Relaxed structures: P4/mbm Mo3B2(201) on Fm-3m TiN(100)

1 cell of Mo3B2(201) on 6 of TiN(100), with [010] along [011]; the film is strained by +3.2% and −0.4% in the plane and −0.7% along its normal. The learned potential PET-MAD placed the film on the substrate, for up to three pairs of terminations. DFT then relaxed up to 6 Å on each side of the interface, with the rest of the substrate held and the rest of the film rigid, and the same atoms of each slab alone.

The interface (24 B, 36 Mo, 36 N and 36 Ti atoms), relaxed in r2SCAN+rVV10:
132
Lattice="5.9858 0 0 0 8.9787 0 0 0 38.4" pbc="T T F"
N 0.001 0 7.133
N 2.994 0 7.133
N 0.001 2.993 7.133
N 2.994 2.993 7.133
N 0.001 5.985 7.133
N 2.994 5.985 7.133
Ti 1.496 1.494 7.315
Ti 4.489 1.494 7.315
Ti 1.496 4.487 7.315
Ti 4.489 4.487 7.315
Ti 1.496 7.48 7.315
Ti 4.489 7.48 7.315
N 1.496 1.495 9.296
N 4.489 1.495 9.296
Ti 2.991 2.991 9.316
Ti 5.984 2.991 9.316
N 1.496 4.488 9.296
N 4.489 4.488 9.296
Ti 2.991 5.984 9.316
Ti 5.984 5.984 9.316
N 1.496 7.481 9.296
N 4.489 7.481 9.296
Ti 2.991 8.977 9.316
Ti 5.984 8.977 9.316
Ti 1.494 1.496 11.396
Ti 4.487 1.496 11.396
N -0.001 2.992 11.426
N 2.992 2.992 11.426
Ti 1.494 4.489 11.396
Ti 4.487 4.489 11.396
N -0.001 5.984 11.426
N 2.992 5.984 11.426
Ti 1.494 7.482 11.396
Ti 4.487 7.482 11.396
N -0.001 8.977 11.426
N 2.992 8.977 11.426
Ti 2.991 0.007 13.528
N 1.491 1.497 13.494
N 4.488 1.497 13.518
Ti 2.989 3.002 13.541
Ti 5.982 2.989 13.515
N 1.488 4.491 13.525
N 4.489 4.489 13.527
Ti 2.984 5.993 13.545
Ti 5.985 5.975 13.521
N 1.492 7.479 13.505
N 4.488 7.481 13.528
Ti 0.002 8.969 13.539
Ti 1.49 1.499 15.587
Ti 4.496 1.501 15.632
N 2.996 2.991 15.617
Ti 4.523 4.483 15.635
N 2.986 5.984 15.623
Ti 1.48 7.496 15.588
N 5.965 8.978 15.648
N 5.979 2.991 15.671
Ti 1.46 4.494 15.655
N 5.982 5.986 15.691
Ti 4.487 7.461 15.66
N 2.991 8.978 15.653
N 1.474 1.496 17.631
Ti 2.921 3.01 17.639
N 4.538 4.469 17.746
Ti 2.923 6.049 17.651
Ti 0.063 8.945 17.711
Ti 3.01 0.031 17.806
N 4.492 1.486 17.846
N 1.509 4.515 17.806
N 4.464 7.429 17.755
N 1.454 7.481 17.75
Ti 0.011 2.889 17.987
Ti 0.018 5.993 17.974
B 4.345 4.502 19.277
Mo 2.013 4.774 19.915
Mo 4.085 6.988 19.892
B 2.838 0.086 19.985
Mo 3.333 2.321 20.084
Mo 5.152 0.521 20.204
B 5.771 5.472 20.427
Mo 1.186 7.551 20.361
B 1.461 0.996 20.668
Mo 0.11 3.075 20.67
B 2.791 6.592 21.769
B 4.474 2.17 21.945
Mo 4.052 4.607 21.963
Mo 3.191 0.034 22.115
Mo 2.147 2.63 22.329
Mo 5.163 7.11 22.251
Mo 0.189 0.704 22.647
Mo 1.099 5.229 22.589
B 1.478 7.571 22.738
B 5.788 3.135 22.852
B 2.813 4.308 23.954
B 4.481 8.764 24.007
Mo 3.187 6.681 24.13
Mo 4.103 2.194 24.183
Mo 5.123 4.783 24.444
Mo 2.133 0.265 24.503
Mo 1.111 2.854 24.793
Mo 0.181 7.342 24.793
B 5.81 0.745 24.95
B 1.469 5.234 24.95
B 2.818 1.931 26.137
B 4.463 6.422 26.138
Mo 3.175 4.31 26.295
Mo 4.102 8.798 26.295
Mo 5.138 2.393 26.609
Mo 2.14 6.883 26.608
Mo 1.121 0.482 26.931
Mo 0.171 4.97 26.93
B 1.487 2.875 27.108
B 5.792 7.366 27.108
B 4.457 4.037 28.302
B 2.822 8.527 28.302
Mo 3.182 1.944 28.473
Mo 4.098 6.434 28.474
Mo 5.142 0.037 28.823
Mo 2.136 4.528 28.82
Mo 0.205 2.564 29.044
Mo 1.089 7.055 29.045
B 1.495 0.505 29.22
B 5.783 4.995 29.22
Mo 4.169 4.056 30.537
Mo 3.108 8.547 30.536
B 4.457 1.683 30.672
B 2.815 6.171 30.669
Mo 2.114 2.188 30.896
Mo 5.159 6.676 30.896
Mo 0.298 0.22 31.068
Mo 0.991 4.706 31.068
B 5.862 2.597 31.311
B 1.414 7.087 31.311

The strained slab of P4/mbm Mo3B2(201) alone (24 B and 36 Mo atoms), relaxed in r2SCAN+rVV10:
60
Lattice="5.9858 0 0 0 8.9787 0 0 0 25.6" pbc="T T F"
B 2.798 0.071 7.057
B 4.363 4.56 7.057
Mo 3.24 2.436 7.299
Mo 3.921 6.925 7.299
Mo 5.075 0.448 7.444
Mo 2.086 4.937 7.443
B 1.412 0.987 7.662
B 5.749 5.477 7.661
Mo 0.056 3.09 7.814
Mo 1.119 7.579 7.814
B 4.428 2.156 9.134
B 2.733 6.646 9.134
Mo 3.158 0.089 9.333
Mo 4.003 4.578 9.333
Mo 2.085 2.615 9.524
Mo 5.076 7.105 9.524
Mo 0.118 0.721 9.875
Mo 1.058 5.21 9.874
B 5.745 3.118 10.051
B 1.417 7.608 10.051
B 2.741 4.277 11.239
B 4.421 8.766 11.239
Mo 4.049 2.189 11.419
Mo 3.112 6.679 11.419
Mo 2.085 0.271 11.744
Mo 5.077 4.76 11.743
Mo 1.053 2.837 12.052
Mo 0.123 7.325 12.052
B 5.752 0.728 12.209
B 1.411 5.217 12.208
B 2.759 1.914 13.396
B 4.404 6.405 13.397
Mo 3.117 4.293 13.553
Mo 4.043 8.781 13.553
Mo 5.08 2.376 13.868
Mo 2.081 6.866 13.867
Mo 1.062 0.465 14.19
Mo 0.112 4.953 14.188
B 1.428 2.858 14.366
B 5.734 7.349 14.366
B 4.398 4.02 15.56
B 2.763 8.51 15.56
Mo 3.123 1.927 15.732
Mo 4.04 6.417 15.733
Mo 5.083 0.02 16.082
Mo 2.078 4.511 16.079
Mo 0.146 2.547 16.302
Mo 1.03 7.038 16.304
B 1.436 0.488 16.478
B 5.724 4.978 16.479
Mo 4.11 4.039 17.795
Mo 3.049 8.53 17.795
B 4.398 1.666 17.93
B 2.756 6.154 17.927
Mo 2.056 2.171 18.154
Mo 5.101 6.659 18.154
Mo 0.239 0.203 18.327
Mo 0.933 4.689 18.327
B 5.804 2.58 18.57
B 1.356 7.07 18.569
